Cubic InZrCu4 from first principles

This crystal was built from MgHfCu4 (F-43m; itself a constructed crystal) by replacing Hf by Nb, then replacing Mg by In, then replacing Nb by Zr.

Our DFT code relaxed the cell in r2SCAN, with our DFT code's soft PAW datasets, plane waves to 500 eV, Gaussian smearing of 0.1 eV. That geometry also served for PBEsol+SOC (VASP). A copy was also relaxed with the hybrid HSE06 (our DFT code) and PBEsol (our DFT code).

Computing times, on virtual CPUs of a shared AMD EPYC server
Method | k-points | One run
r2SCAN (our DFT code) | 9×9×9 | 48 s on 1 CPU
PBEsol (our DFT code) | 9×9×9 | 25 s on 1 CPU
PBEsol+SOC (VASP) | 9×9×9 | not given
SCAN (VASP) | 9×9×9 | not given
MS0 (VASP) | 9×9×9 | not given
HSE06 (our DFT code) | 7×7×7 | 49 s on 4 CPUs
HISS (our DFT code) | 7×7×7 | 48 s on 4 CPUs
One run is the wall time to compute the 6-atom cell from scratch, at fixed geometry with those k-points, plus any analysis of its bands, orbitals and charges, which differs between methods.

HSE06 tends to make a metal's bands too wide and its moments too large, so a GGA is often nearer to measurement. The density of states is a broadened average over interpolated bands, and can be 20% or more from the value at the Fermi level itself.

{"space_group": "F-43m (No. 216)", "abc_angstrom": [7.042, 7.042, 7.042], "angles": [90, 90, 90], "sites": [["In", "4a", 0, 0, 0], ["Cu", "16e", 0.1246, 0.1246, 0.6246], ["Zr", "4c", 0.25, 0.25, 0.25]]}

Formation energy (eV/atom): r2SCAN gives −0.163, HSE06 gives −0.140, PBEsol gives −0.161
Volume per atom (Å³): r2SCAN gives 14.55, HSE06 gives 14.88, PBEsol gives 14.29
Bulk modulus (GPa): HSE06 gives 124, PBEsol gives 144
Density of states at E_F (states/eV per atom): r2SCAN gives 0.58, HSE06 gives 0.50, PBEsol gives 0.64, PBEsol+SOC gives 0.65
Shear modulus (GPa): PBEsol gives 44
Debye temperature from elasticity (K): PBEsol gives 308
Highest phonon at Γ (cm⁻¹): r2SCAN gives 300, HSE06 gives 290, PBEsol gives 309

It has no band gap in r2SCAN. It has none in HSE06 or HISS either.

At 0 K, r2SCAN finds no imaginary vibration at the zone centre.